Relaxed structures from a DFT study of these cases:
- a Ga vacancy with added 2 H near the interface of amorphous SiO2 on amorphous InGaZnO4 (model 2)
- a Ga vacancy near the interface of amorphous SiO2 on amorphous InGaZnO4 (model 2)

They can include metastable forms and reference structures, such as a clean host or a free molecule. Learned potentials proposed many of the starting structures, and made any amorphous part.

A periodic cell (Ga19H2In20O150Si35Zn20, charge +1), relaxed in r2SCAN:
246
Lattice="11 0 0 0 11 0 0 0 26.7144" pbc="T T T"
In 10.988 9.031 0.028
In 8.42 5.795 0.096
O 3.522 9.057 0.124
Zn 9.03 1.164 0.229
O 6.991 1.474 0.18
Zn 10.741 3.516 0.594
O 7.233 3.978 0.583
O 6.723 6.916 0.745
Zn 5.876 0.171 0.922
O 6.772 9.482 0.914
O 9.748 10.543 0.991
Ga 2.543 10.516 1.073
Zn 2.666 7.554 1.191
O 9.729 7.798 1.268
Zn 2.381 2.538 1.7
O 3.949 6.236 1.673
O 4.226 0.053 1.779
O 9.558 2.42 1.806
O 1.454 9.161 1.78
O 1.04 4.066 2.004
O 9.089 5.328 2.11
O 1.637 0.841 2.155
In 8.485 9.215 2.239
Zn 10.7 6.564 2.346
Zn 10.584 0.715 2.417
In 7.889 3.432 2.597
In 5.72 6.645 2.571
O 1.476 6.824 2.944
O 3.504 3.304 3.013
In 2.821 5.231 3.151
O 6.587 2.011 3.401
Ga 4.542 10.282 3.447
O 7.455 7.646 3.455
O 8.899 10.812 3.519
Ga 1.635 8.587 3.594
O 6.747 5.07 3.661
O 3.531 8.768 3.739
In 0.038 3.586 3.751
Ga 8.48 5.991 3.832
O 6.317 10.175 3.845
Zn 4.801 2.392 4.061
O 0.15 1.623 4.246
Zn 1.921 0.84 4.25
Ga 7.357 0.649 4.404
O 9.146 4.061 4.415
O 4.426 6.251 4.387
O 10.039 6.766 4.429
O 3.852 0.62 4.522
O 0.86 9.994 4.543
Zn 10.056 0.101 5.104
O 1.504 4.641 5.101
Zn 6.859 8.646 5.136
Ga 5.707 5.171 5.343
Ga 3.702 7.681 5.448
O 1.785 7.776 5.545
O 8.595 1.333 5.651
O 4.562 3.65 5.661
In 0.243 6.302 6.07
O 6.628 6.745 6.15
O 4.997 8.956 6.069
O 8.256 9.58 6.122
O 2.307 1.851 6.246
Ga 2.747 3.65 6.164
O 6.146 0.979 6.316
In 8.996 3.226 6.411
O 7.033 4.237 6.417
Ga 1.029 9.457 6.358
In 4.346 10.999 6.527
O 10.925 10.947 6.895
O 3.976 6.53 6.972
O 9.556 5.261 7.103
O 2.579 10.039 7.134
Zn 6.062 2.742 7.216
Zn 7.851 0.376 7.291
Ga 0.866 1.447 7.326
Ga 7.744 5.799 7.309
O 10.864 8.327 7.426
O 10.787 2.899 7.545
Zn 5.469 7.695 7.559
Ga 9.053 8.846 7.564
O 2.72 4.084 7.965
O 7.966 2.244 8.171
O 1.038 6.078 8.151
O 8.273 7.369 8.329
Ga 2.936 5.963 8.363
O 4.34 0.605 8.634
Zn 0.033 4.481 8.605
O 8.393 10.099 8.808
Zn 3.327 2.527 8.956
O 5.297 3.161 8.993
O 1.704 1.261 9.051
O 7.184 5.264 9.08
Ga 0.685 7.794 9.144
O 2.567 7.906 9.209
In 2.78 10.223 9.167
O 5.409 8.399 9.286
Ga 8.661 2.702 9.786
O 4.134 5.866 9.831
Ga 8.764 6.203 9.776
Ga 5.609 4.771 9.854
O 0.652 9.683 10.016
O 9.503 4.411 10.08
Zn 9.827 10.52 10.075
In 5.583 1.398 10.208
O 10.38 7.142 10.242
O 9.973 1.465 10.262
In 7.086 8.95 10.37
Ga 0.719 1.859 10.482
Ga 4.102 7.793 10.53
O 0.946 3.714 10.675
O 3.82 2.337 10.99
O 7.406 2.287 11.087
O 3.466 9.703 11.102
O 6.235 10.722 11.132
O 7.956 7.063 11.187
H 1.702 3.94 11.272
H 3.269 1.772 11.552
O 8.782 9.686 11.558
Zn 10.475 4.653 11.809
O 5.73 4.779 11.777
O 2.987 6.881 11.864
In 1.561 9.892 11.932
O 1.319 1.102 12.044
O 5.491 8.02 12.014
In 9.767 7.896 12.277
In 7.587 0.32 12.539
Zn 6.937 3.408 12.642
In 3.888 5.16 12.76
O 10.769 6.176 12.85
In 6.818 6.484 12.816
O 2.62 7.851 12.899
O 2.116 4.253 12.996
O 0.161 9.153 13.313
In 4.293 9.246 13.309
O 6.23 1.865 13.458
O 10.284 3.485 13.546
O 8.046 4.749 13.491
In 1.104 2.432 13.618
O 9.079 0.682 13.815
O 8.328 7.544 13.849
O 2.416 10.25 13.917
Zn 1.125 5.853 14.046
O 5.704 10.515 14.111
O 5.219 6.094 14.176
Si 9.145 4.125 14.555
Si 1.041 9.705 14.606
Si 5.609 1.032 14.711
O 4.088 1.479 15.035
O 0.148 10.903 15.21
Si 9.515 10.97 15.182
Si 8.104 8.104 15.35
O 8.287 3.079 15.435
O 3.935 8.068 15.408
O 8.769 9.552 15.386
O 1.731 2.654 15.452
O 2.166 6.117 15.531
Si 5.21 7.04 15.522
O 6.482 8.024 15.516
O 9.842 5.113 15.672
O 1.315 8.614 15.739
O 6.532 1.242 16.035
Si 3.207 2.445 16.012
O 4.067 3.824 16.146
Si 2.484 7.56 16.116
O 9.135 0.831 16.481
Si 7.945 1.904 16.501
O 8.723 7.246 16.552
O 5.146 6.13 16.823
Si 9.387 5.873 17.069
Si 4.67 4.678 17.374
O 3.014 1.806 17.469
O 2.778 7.677 17.682
O 8.316 5.023 17.912
O 7.953 2.424 18.021
O 5.944 3.948 17.996
O 10.58 6.247 18.091
O 0.692 0.724 18.36
Si 7.437 3.843 18.577
O 3.618 4.871 18.568
Si 1.967 1.719 18.679
O 1.368 3.142 19.164
Si 2.664 7.937 19.269
O 9.869 9.735 19.263
Si 10.844 0.021 19.557
O 3.091 9.446 19.628
Si 10.897 6.563 19.667
O 1.167 7.551 19.72
O 2.89 1.092 19.854
Si 3.809 5.389 20.1
O 3.663 6.988 20.091
O 7.477 3.882 20.187
O 9.909 1.109 20.332
O 0.166 5.138 20.411
O 9.725 7.401 20.436
Si 1.26 3.942 20.573
Si 9.295 8.956 20.612
O 0.978 10.532 20.624
Si 2.578 10.671 20.551
O 5.268 5.13 20.669
O 2.675 4.634 20.961
O 7.699 9.011 20.967
Si 6.515 4.428 21.381
O 0.952 2.841 21.725
Si 9.382 0.571 21.776
O 9.822 9.961 21.835
O 7.76 0.519 21.862
O 3.192 10.723 22.018
Si 7.217 10.001 22.193
O 5.922 3.209 22.265
O 7.278 5.501 22.29
O 5.619 9.891 22.268
O 10.024 1.502 22.926
Si 4.422 10.655 23.033
Si 0.447 2.259 23.138
O 9.581 4.989 23.399
O 8.806 7.414 23.373
O 4.993 1.084 23.519
Si 8.232 5.897 23.531
Si 5.367 2.64 23.648
O 7.801 9.733 23.694
O 1.373 1.226 24.008
O 3.987 3.362 24.183
O 0.455 3.481 24.185
O 0.919 6.007 24.264
O 3.877 9.893 24.34
Si 8.85 8.691 24.369
Si 10.758 4.89 24.474
O 6.504 2.895 24.789
O 3.207 7.34 24.797
O 10.289 9.209 24.819
O 7.55 5.67 24.951
Si 3.995 8.652 25.348
Si 2.04 6.367 25.372
O 5.576 8.313 25.447
Si 1.202 1.274 25.63
Si 3.47 3.525 25.703
O 8.158 8.226 25.795
O 2.741 4.953 25.898
O 10.232 4.9 26.037
O 10.789 1.839 26.195
O 2.386 2.36 26.241
O 1.525 10.815 26.247
Si 6.374 2.941 26.403
Si 6.732 8.256 26.541
O 1.289 7.144 26.58
O 4.757 3.188 26.683

A periodic cell (Ga19H2In20O150Si35Zn20, charge +1), relaxed in r2SCAN:
246
Lattice="11 0 0 0 11 0 0 0 26.7144" pbc="T T T"
O 4.761 3.161 0.001
In 8.467 5.828 0.116
O 3.528 9.01 0.096
Zn 9.053 1.138 0.239
O 7.027 1.493 0.212
Zn 10.775 3.493 0.549
O 7.229 4.003 0.63
O 6.727 6.92 0.733
Zn 5.902 0.178 0.92
O 6.779 9.481 0.897
O 9.758 10.501 0.981
Ga 2.568 10.453 1.055
Zn 2.689 7.498 1.161
O 9.726 7.743 1.212
O 3.974 6.163 1.634
Zn 2.412 2.461 1.688
O 4.253 0.003 1.772
O 9.621 2.405 1.835
O 1.464 9.106 1.76
O 1.097 4.006 1.945
O 1.667 0.769 2.145
O 9.142 5.292 2.107
In 8.489 9.171 2.214
Zn 10.727 6.552 2.32
Zn 10.62 0.632 2.412
In 7.919 3.401 2.594
In 5.745 6.583 2.55
O 1.506 6.775 2.911
O 3.461 3.19 3.102
In 2.832 5.159 3.081
O 6.65 1.936 3.377
O 7.489 7.598 3.43
Ga 4.599 10.215 3.435
O 8.948 10.741 3.522
In 0.021 3.486 3.642
Ga 1.683 8.532 3.568
O 6.792 5.023 3.653
O 3.59 8.689 3.672
Ga 8.517 5.954 3.822
O 6.378 10.119 3.827
Zn 4.874 2.293 4.017
Zn 1.969 0.755 4.223
O 0.186 1.552 4.226
O 4.478 6.176 4.348
Ga 7.412 0.586 4.411
O 9.187 4.037 4.407
O 10.076 6.758 4.389
O 3.918 0.535 4.525
O 0.919 9.934 4.532
O 1.546 4.558 4.966
Zn 10.086 0.05 5.105
Zn 6.934 8.609 5.123
Ga 5.761 5.123 5.345
Ga 3.761 7.617 5.387
O 1.853 7.718 5.511
O 4.643 3.567 5.603
O 8.628 1.303 5.651
Ga 2.815 3.489 5.858
In 0.295 6.215 5.971
O 5.019 8.91 6.026
O 6.726 6.728 6.121
O 2.342 1.737 6.175
O 8.292 9.541 6.156
Ga 1.077 9.396 6.342
O 6.187 0.896 6.364
In 9.046 3.211 6.403
O 7.065 4.222 6.447
In 4.367 10.942 6.568
O 4.088 6.431 6.9
O 10.96 10.895 6.875
O 9.58 5.257 7.072
Zn 6.178 2.662 7.233
O 2.6 9.968 7.174
Zn 7.92 0.357 7.339
Ga 0.863 1.425 7.259
Ga 7.802 5.807 7.339
O 10.945 2.99 7.378
O 10.899 8.274 7.391
Zn 5.543 7.66 7.487
Ga 9.1 8.828 7.606
O 2.767 3.957 7.738
H 1.81 3.912 7.904
O 1.113 5.958 7.942
O 8.099 2.236 8.179
Ga 2.968 6.041 8.267
O 8.354 7.357 8.424
Zn 10.841 4.543 8.646
O 4.28 0.589 8.684
O 8.482 10.092 8.848
Zn 3.37 2.436 8.919
O 5.34 3.094 8.935
O 1.632 1.279 9.014
Ga 0.689 7.662 9.043
O 7.187 5.309 9.078
O 2.577 7.76 9.135
O 5.474 8.228 9.242
In 2.623 10.31 9.199
O 4.024 5.546 9.734
Ga 5.682 4.687 9.824
Ga 8.648 2.668 9.882
Ga 8.758 6.141 9.909
O 0.617 9.507 10.03
O 9.454 4.358 10.121
O 1.133 3.945 10.197
O 10.567 6.766 10.17
Zn 9.861 10.536 10.2
O 10.035 1.486 10.334
In 5.447 1.45 10.361
Ga 0.723 2.166 10.393
In 7.106 8.904 10.361
Ga 4.131 7.862 10.494
O 3.659 2.467 10.965
O 3.375 9.589 10.998
O 6.238 10.716 11.013
O 7.322 2.312 11.107
O 7.984 7.029 11.323
Zn 0.14 5.151 11.479
In 3.311 4.485 11.554
O 8.752 9.646 11.608
O 5.601 4.755 11.729
O 3.078 6.724 11.67
H 2.375 1.674 11.893
O 5.494 8.094 11.883
In 1.555 9.201 11.912
O 1.401 1.495 12.035
In 7.435 0.247 12.573
In 9.526 7.931 12.642
Zn 6.852 3.446 12.676
O 2.635 7.53 12.814
O 1.732 4.468 12.859
O 10.762 6.337 12.913
In 6.587 6.479 12.859
O 6.162 1.849 13.442
O 0.138 9.134 13.429
In 4.344 8.976 13.492
O 7.793 4.862 13.625
In 0.817 2.716 13.708
O 9.957 3.447 13.667
O 2.45 10.107 13.72
O 8.95 0.621 13.791
Zn 1.325 6.093 13.999
O 8.032 7.702 14.088
O 5.668 10.493 14.056
O 5.215 7.022 14.301
Si 8.935 4.217 14.645
Si 1.077 9.882 14.585
Si 5.565 1.003 14.705
O 0.199 0.192 14.986
O 4.07 1.49 15.063
Si 9.548 0.077 15.16
O 1.851 2.951 15.342
O 9.026 9.586 15.543
O 8.022 3.23 15.557
O 2.082 6.503 15.622
Si 8.087 8.271 15.62
O 9.735 5.171 15.723
Si 5.253 7.507 15.843
O 3.911 8.476 15.807
O 1.343 9.039 15.918
O 6.527 1.147 16.014
Si 3.248 2.567 15.976
O 6.541 8.452 16.109
O 4.192 3.883 16.175
Si 2.418 7.88 16.318
O 9.175 1.016 16.408
Si 7.859 1.941 16.515
O 8.72 7.285 16.718
O 5.118 6.298 16.872
Si 9.423 5.906 17.162
O 2.926 1.883 17.392
Si 4.716 4.813 17.383
O 2.6 7.826 17.899
O 6.02 4.169 18.03
O 7.822 2.383 18.063
O 8.483 4.972 18.076
O 10.658 6.309 18.142
O 0.673 0.719 18.361
Si 1.942 1.738 18.636
Si 7.467 3.852 18.632
O 3.631 4.914 18.569
O 1.318 3.137 19.163
O 9.923 9.724 19.292
Si 2.621 7.962 19.494
Si 10.842 0.051 19.586
Si 10.883 6.557 19.746
O 2.919 1.103 19.764
O 3.089 9.438 19.922
O 1.153 7.524 19.997
Si 3.796 5.37 20.122
O 7.467 3.833 20.246
O 3.684 6.972 20.174
O 9.849 1.113 20.326
O 0.099 5.102 20.454
O 9.665 7.389 20.453
Si 1.218 3.925 20.575
Si 9.279 8.956 20.615
Si 2.581 10.789 20.633
O 5.225 5.045 20.733
O 0.976 10.683 20.707
O 2.63 4.624 20.947
O 7.676 9.037 20.941
Si 6.492 4.365 21.424
O 0.944 2.808 21.725
Si 9.349 0.573 21.777
O 9.795 9.963 21.843
O 7.729 0.528 21.878
O 3.224 0.017 22.078
O 5.58 9.916 22.247
Si 7.183 10.007 22.177
O 5.931 3.119 22.3
O 7.229 5.448 22.349
O 10.004 1.49 22.932
Si 0.436 2.229 23.135
Si 4.43 10.69 23.071
O 9.572 4.973 23.397
O 8.782 7.394 23.36
Si 8.22 5.874 23.547
O 5.096 1.019 23.713
Si 5.409 2.598 23.71
O 7.767 9.711 23.675
O 1.357 1.192 24.007
O 4.008 3.31 24.203
O 0.445 3.447 24.188
O 0.93 5.969 24.241
Si 8.834 8.681 24.34
O 3.817 9.821 24.28
Si 10.758 4.865 24.459
O 6.539 2.942 24.834
O 3.236 7.269 24.79
O 10.278 9.194 24.787
O 7.577 5.669 24.99
Si 3.994 8.609 25.314
Si 2.049 6.317 25.353
O 5.583 8.318 25.418
Si 1.207 1.228 25.625
Si 3.478 3.479 25.714
O 8.158 8.235 25.781
O 2.729 4.899 25.896
O 10.248 4.885 26.027
O 10.8 1.798 26.201
O 2.404 2.3 26.243
O 1.527 10.765 26.239
Si 6.391 2.958 26.442
Si 6.731 8.256 26.52
O 1.3 7.108 26.555
In 10.997 8.995 26.702

A periodic cell (Ga19H2In20O150Si35Zn20, charge -1), relaxed in r2SCAN:
246
Lattice="11 0 0 0 11 0 0 0 26.7144" pbc="T T T"
O 6.982 1.506 0.147
In 8.389 5.838 0.12
O 3.485 9.108 0.096
In 10.971 9.057 0.073
Zn 9.023 1.194 0.242
O 7.227 4.01 0.578
Zn 10.713 3.554 0.65
O 6.679 6.963 0.737
O 6.779 9.539 0.913
Zn 5.89 0.241 0.993
O 9.726 10.572 1.012
Ga 2.524 10.553 1.088
Zn 2.663 7.604 1.231
O 9.698 7.833 1.3
O 3.926 6.263 1.69
O 4.215 0.066 1.781
O 9.52 2.432 1.805
Zn 2.354 2.566 1.755
O 1.443 9.194 1.811
O 1.004 4.076 2.07
O 9.056 5.353 2.128
O 1.608 0.868 2.159
In 8.456 9.267 2.289
Zn 10.664 6.597 2.395
Zn 10.539 0.749 2.472
In 7.876 3.451 2.617
In 5.698 6.657 2.589
O 3.561 3.358 2.957
O 1.456 6.851 2.957
In 2.803 5.253 3.195
O 6.577 2.011 3.371
O 7.439 7.652 3.45
Ga 4.546 10.279 3.449
Ga 1.63 8.603 3.647
O 8.918 10.847 3.579
O 6.72 5.07 3.663
O 3.536 8.76 3.699
O 6.343 10.21 3.769
In 0.031 3.621 3.856
Ga 8.449 5.987 3.877
Zn 4.792 2.408 4.068
Zn 1.897 0.826 4.265
O 0.148 1.64 4.262
O 4.414 6.255 4.404
O 10.026 6.757 4.442
O 3.829 0.63 4.479
Ga 7.328 0.7 4.479
O 9.108 4.068 4.45
O 0.903 10.018 4.622
O 1.523 4.634 5.122
Zn 6.835 8.688 5.097
Zn 10.072 0.137 5.199
Ga 5.683 5.141 5.357
Ga 3.704 7.697 5.462
O 4.511 3.658 5.648
O 1.795 7.787 5.558
O 8.608 1.352 5.722
O 4.999 8.991 5.997
In 0.179 6.328 6.13
O 6.66 6.723 6.084
O 8.22 9.583 6.111
O 6.122 1.033 6.179
Ga 2.737 3.634 6.226
O 2.393 1.807 6.308
In 4.264 0.101 6.516
In 8.997 3.242 6.517
O 6.96 4.196 6.457
Ga 1.087 9.472 6.47
O 4.013 6.573 6.998
O 0.004 10.97 6.954
O 9.466 5.282 7.125
Zn 7.735 0.373 7.323
Ga 7.679 5.78 7.332
O 2.663 9.942 7.29
Zn 6.038 2.7 7.357
O 10.899 2.956 7.437
O 10.799 8.311 7.381
Ga 0.962 1.439 7.459
Zn 5.583 7.706 7.466
Ga 8.988 8.816 7.554
O 2.694 4.185 8.002
O 1.03 6.104 8.07
O 7.906 2.242 8.222
Ga 2.955 6.098 8.405
O 8.174 7.377 8.39
O 4.801 0.251 8.54
Zn 0.517 4.321 8.664
O 8.322 10.089 8.776
O 1.773 1.475 9.135
O 5.186 3.023 9.124
O 7.069 5.237 9.062
Ga 0.598 7.772 9.148
O 5.378 8.368 9.179
In 3.63 9.56 9.154
O 2.485 7.743 9.348
Zn 3.15 2.888 9.377
Ga 8.718 5.994 9.811
Ga 8.526 2.558 9.907
O 4.075 5.723 9.94
Ga 5.596 4.635 9.984
O 0.44 9.496 9.994
Zn 9.789 10.487 10.024
O 9.936 1.407 10.166
O 10.351 6.893 10.177
In 7.102 8.755 10.226
In 5.231 1.119 10.377
O 9.163 4.237 10.431
Ga 0.64 1.983 10.508
O 0.95 3.804 10.532
O 3.53 10.641 10.973
O 7.282 1.904 11.211
O 7.954 6.99 11.17
O 6.11 10.378 11.228
O 3.821 2.505 11.274
Ga 3.81 6.949 11.363
O 8.764 9.564 11.497
In 1.611 10.033 11.636
H 3.18 1.993 11.794
Zn 10.591 4.529 11.797
O 5.892 4.614 11.832
H 2.543 4.913 11.823
O 1.051 1.101 12.041
O 5.404 7.725 12.062
O 2.836 8.288 12.098
In 9.852 7.797 12.172
In 7.599 0.058 12.476
O 2.988 5.504 12.458
Zn 7.191 3.252 12.612
In 4.427 9.606 12.732
O 10.941 6.117 12.759
In 6.88 6.326 12.812
O 0.29 9.065 13.103
In 4.399 4.149 13.518
O 8.199 4.652 13.486
O 10.468 3.462 13.611
O 2.444 10.398 13.715
O 8.921 0.738 13.815
O 5.816 2.555 13.819
O 8.427 7.427 13.807
O 5.767 10.907 13.825
In 0.942 1.956 13.908
Zn 1.361 6.031 13.882
O 2.782 3.067 14.059
O 5.422 5.901 14.276
Si 1.128 9.712 14.352
Si 9.303 4.102 14.572
Si 5.542 1.244 14.78
O 0.117 10.886 14.91
Si 9.49 10.939 15.093
O 3.985 7.998 15.261
Si 8.148 8.04 15.273
O 8.801 9.501 15.252
O 4.071 1.301 15.387
O 6.528 8.033 15.421
O 8.475 3.048 15.471
O 2.13 6.177 15.52
Si 5.269 7.015 15.462
O 1.418 8.71 15.565
O 9.905 5.143 15.692
O 1.401 2.203 15.83
Si 3.016 2.533 15.817
O 6.658 1.231 15.967
O 4.038 3.941 15.978
Si 2.549 7.635 16.009
O 9.208 0.742 16.458
Si 8.052 1.868 16.483
O 8.73 7.253 16.546
O 5.167 6.181 16.832
Si 9.406 5.882 17.068
Si 4.67 4.688 17.276
O 3.085 2.272 17.49
O 2.79 7.822 17.584
O 5.955 3.918 17.862
O 8.332 5.013 17.899
O 7.998 2.398 18.004
O 10.567 6.286 18.121
O 0.745 0.87 18.325
Si 7.425 3.821 18.508
O 3.661 4.903 18.515
Si 2.011 1.919 18.598
O 1.309 3.252 19.221
Si 2.702 8.04 19.171
O 9.927 9.878 19.242
Si 10.907 0.173 19.52
O 3.119 9.546 19.564
Si 10.934 6.659 19.665
O 1.218 7.632 19.656
O 2.938 1.215 19.756
Si 3.847 5.478 20.017
O 3.719 7.08 19.965
O 7.413 3.862 20.129
O 9.955 1.233 20.326
O 9.789 7.537 20.429
O 0.192 5.273 20.483
Si 2.632 10.804 20.46
Si 1.285 4.067 20.604
O 5.293 5.229 20.64
Si 9.362 9.091 20.584
O 1.034 10.669 20.59
O 2.714 4.769 20.923
O 7.764 9.132 20.945
Si 6.501 4.45 21.338
Si 9.435 0.681 21.765
O 1.025 2.986 21.793
O 9.884 10.077 21.822
O 7.812 0.616 21.879
O 3.273 10.839 21.926
O 5.861 3.261 22.24
Si 7.276 10.09 22.192
O 7.318 5.472 22.268
O 5.679 9.965 22.27
O 10.065 1.614 22.92
Si 4.445 10.709 22.998
Si 0.49 2.352 23.167
O 9.595 5.019 23.434
O 8.775 7.436 23.366
O 5.002 1.125 23.542
Si 8.23 5.907 23.531
Si 5.346 2.691 23.642
O 7.863 9.791 23.685
O 1.386 1.286 24.028
O 3.963 3.396 24.189
O 0.479 3.539 24.254
O 0.91 6.063 24.299
O 3.848 9.902 24.26
Si 8.855 8.703 24.375
Si 10.759 4.94 24.525
O 6.495 2.959 24.77
O 3.213 7.369 24.801
O 10.303 9.177 24.842
O 7.543 5.694 24.951
Si 3.977 8.708 25.329
Si 2.044 6.412 25.398
O 5.566 8.404 25.445
Si 1.193 1.322 25.653
Si 3.459 3.558 25.718
O 8.135 8.254 25.79
O 2.74 4.992 25.911
O 10.22 4.95 26.08
O 10.776 1.884 26.208
O 2.378 2.401 26.263
O 1.505 10.857 26.257
Si 6.373 2.979 26.389
Si 6.715 8.314 26.548
O 1.297 7.187 26.605
O 4.759 3.221 26.673

A periodic cell (Ga19H2In20O150Si35Zn20, charge -1), relaxed in r2SCAN:
246
Lattice="11 0 0 0 11 0 0 0 26.7144" pbc="T T T"
In 8.379 5.758 0.085
In -0.001 9.057 0.107
O 6.985 1.442 0.159
O 3.539 9.067 0.18
Zn 9.036 1.182 0.25
O 7.258 3.935 0.537
Zn 10.738 3.54 0.65
O 6.7 6.894 0.743
O 6.825 9.483 0.919
Zn 5.917 0.167 1.019
O 9.751 10.576 1.018
Ga 2.558 10.539 1.127
Zn 2.674 7.572 1.267
O 9.751 7.86 1.353
O 3.961 6.236 1.692
O 4.243 0.065 1.817
O 9.544 2.421 1.796
Zn 2.372 2.562 1.762
O 1.454 9.195 1.833
O 1.029 4.077 2.061
O 9.079 5.34 2.092
O 1.638 0.863 2.176
In 8.501 9.272 2.316
Zn 10.709 6.575 2.377
Zn 10.572 0.756 2.481
In 7.912 3.443 2.616
In 5.727 6.656 2.596
O 3.572 3.339 2.978
O 1.502 6.843 2.95
In 2.849 5.247 3.212
O 6.618 2.02 3.402
O 7.476 7.648 3.447
Ga 4.588 10.273 3.488
O 6.763 5.068 3.644
O 8.963 10.871 3.581
Ga 1.638 8.601 3.657
O 3.553 8.762 3.689
O 6.398 10.221 3.741
Ga 8.497 5.989 3.848
In 0.082 3.634 3.863
Zn 4.829 2.405 4.064
Zn 1.939 0.837 4.287
O 0.193 1.655 4.272
O 9.155 4.075 4.43
O 4.462 6.26 4.4
O 10.081 6.745 4.416
O 3.875 0.631 4.511
Ga 7.379 0.701 4.492
O 0.936 10.032 4.64
O 1.579 4.641 5.124
Zn 6.897 8.702 5.092
Zn 10.117 0.141 5.209
Ga 5.743 5.144 5.34
Ga 3.739 7.727 5.429
O 1.819 7.79 5.534
O 4.563 3.663 5.646
O 8.665 1.38 5.721
O 5.046 9.025 5.942
In 0.241 6.35 6.128
O 6.695 6.741 6.068
O 8.326 9.586 6.057
O 6.191 0.992 6.215
Ga 2.786 3.619 6.22
O 2.432 1.795 6.329
O 7.042 4.222 6.417
In 9.072 3.277 6.511
Ga 1.123 9.489 6.483
In 4.298 0.113 6.552
O 4.027 6.631 6.961
O 0.054 10.994 6.977
O 9.552 5.332 7.08
Zn 7.849 0.43 7.336
Zn 6.135 2.704 7.297
Ga 7.77 5.83 7.29
O 2.72 9.866 7.298
O 10.976 3.014 7.426
Zn 5.613 7.732 7.427
O 10.867 8.322 7.397
Ga 0.994 1.471 7.5
Ga 9.057 8.84 7.529
O 2.721 4.179 7.992
O 1.122 6.164 8.11
O 8.016 2.292 8.218
Ga 3.034 6.075 8.366
O 8.205 7.43 8.363
O 4.648 0.39 8.598
Zn 0.601 4.344 8.694
O 8.418 10.136 8.736
O 5.291 3.046 9.009
O 7.215 5.226 8.993
O 5.422 8.505 9.082
O 1.812 1.506 9.167
Ga 0.65 7.776 9.192
In 3.643 9.628 9.194
Zn 3.268 2.858 9.335
O 2.594 7.705 9.54
Ga 5.7 4.645 9.839
O 4.276 5.804 9.759
Ga 8.744 6.021 9.839
Ga 8.616 2.607 9.919
O 0.534 9.518 9.983
Zn 9.882 10.541 9.99
O 10.041 1.46 10.128
In 7.148 8.825 10.143
O 10.345 6.954 10.178
In 5.242 1.194 10.439
O 9.21 4.285 10.493
Ga 0.743 2.038 10.579
O 0.977 3.875 10.58
O 7.891 7.038 11.143
Ga 3.713 7.078 11.125
O 3.524 10.469 11.11
O 6.191 10.464 11.102
O 7.373 1.973 11.228
O 3.861 2.549 11.192
O 8.824 9.603 11.445
H 2.331 5.004 11.46
O 5.965 4.64 11.694
In 1.562 10.047 11.723
Zn 10.628 4.595 11.883
O 5.27 7.829 11.947
O 2.932 5.537 12.027
O 0.949 1.088 12.116
In 9.774 7.822 12.205
O 2.648 8.142 12.316
In 7.622 0.089 12.394
Zn 7.235 3.321 12.613
In 4.231 3.885 12.764
O 10.917 6.216 12.796
In 6.742 6.388 12.758
In 4.298 9.519 12.912
O 0.21 9.117 13.202
Zn 1.676 6.672 13.335
O 8.17 4.736 13.503
O 10.394 3.436 13.646
O 5.707 2.586 13.676
O 2.416 3.566 13.689
O 8.817 0.737 13.845
O 8.285 7.505 13.77
O 2.377 10.433 13.806
O 5.688 10.924 13.772
In 0.926 2.007 13.944
O 5.272 5.952 14.158
H 2.249 4.229 14.381
Si 1.041 9.781 14.445
Si 9.25 4.138 14.58
Si 5.479 1.295 14.661
O 0.041 10.986 14.975
Si 9.396 10.955 15.119
O 2.054 6.303 15.185
O 3.928 8.091 15.249
O 3.979 1.371 15.252
Si 8.055 8.052 15.269
O 8.762 9.495 15.295
Si 5.165 7.007 15.376
O 6.439 8.024 15.448
O 8.382 3.082 15.454
O 9.862 5.125 15.729
O 1.36 8.815 15.68
O 1.528 2.306 15.833
O 6.527 1.323 15.905
Si 2.464 7.642 15.934
Si 3.079 2.348 16.191
O 3.829 3.813 16.19
O 9.069 0.761 16.472
Si 7.937 1.909 16.454
O 8.655 7.241 16.519
O 4.998 6.157 16.741
Si 9.34 5.889 17.064
Si 4.572 4.707 17.312
O 2.689 7.644 17.537
O 3.137 1.827 17.719
O 5.885 3.97 17.862
O 8.267 5.032 17.913
O 7.884 2.414 17.985
O 10.491 6.292 18.128
O 0.713 0.762 18.457
Si 7.353 3.846 18.502
O 3.613 4.888 18.593
Si 1.989 1.746 18.827
Si 2.626 7.969 19.108
O 1.383 3.182 19.259
O 9.817 9.79 19.314
O 3.018 9.502 19.452
Si 10.839 0.036 19.615
Si 10.876 6.608 19.672
O 1.157 7.58 19.654
O 3.657 7.082 19.97
O 2.819 1.102 20.071
O 7.346 3.864 20.119
Si 3.805 5.487 20.083
O 9.94 1.139 20.417
O 0.157 5.198 20.443
O 9.746 7.454 20.497
Si 1.272 4.028 20.633
Si 2.543 10.59 20.558
O 5.257 5.273 20.702
Si 9.294 8.998 20.672
O 0.946 10.442 20.657
O 2.675 4.765 20.989
O 7.705 9.046 21.045
Si 6.481 4.471 21.35
O 0.973 2.94 21.802
Si 9.406 0.606 21.858
O 9.824 9.992 21.906
O 7.783 0.552 21.967
O 3.188 10.433 22.007
O 7.359 5.48 22.233
O 5.853 3.287 22.256
Si 7.25 10.024 22.289
O 5.659 9.899 22.373
O 10.058 1.551 22.99
Si 4.39 10.627 23.043
Si 0.482 2.313 23.199
O 4.832 1.143 23.361
O 9.634 5 23.415
O 8.814 7.409 23.386
Si 8.262 5.878 23.513
Si 5.293 2.661 23.614
O 7.846 9.735 23.779
O 1.407 1.259 24.042
O 3.952 3.405 24.2
O 0.503 3.52 24.261
O 0.941 6.049 24.306
Si 8.883 8.656 24.42
O 3.903 9.959 24.422
Si 10.788 4.926 24.521
O 6.451 2.809 24.754
O 3.222 7.387 24.827
O 7.546 5.615 24.909
O 10.319 9.163 24.876
Si 2.061 6.412 25.418
Si 4.014 8.689 25.405
O 5.597 8.345 25.473
Si 1.223 1.299 25.673
Si 3.47 3.557 25.735
O 8.179 8.142 25.82
O 2.76 4.994 25.932
O 10.237 4.932 26.069
O 10.802 1.861 26.211
O 2.392 2.396 26.274
O 1.554 10.839 26.28
Si 6.373 2.902 26.378
O 1.309 7.178 26.623
Si 6.753 8.251 26.57
O 4.772 3.203 26.679
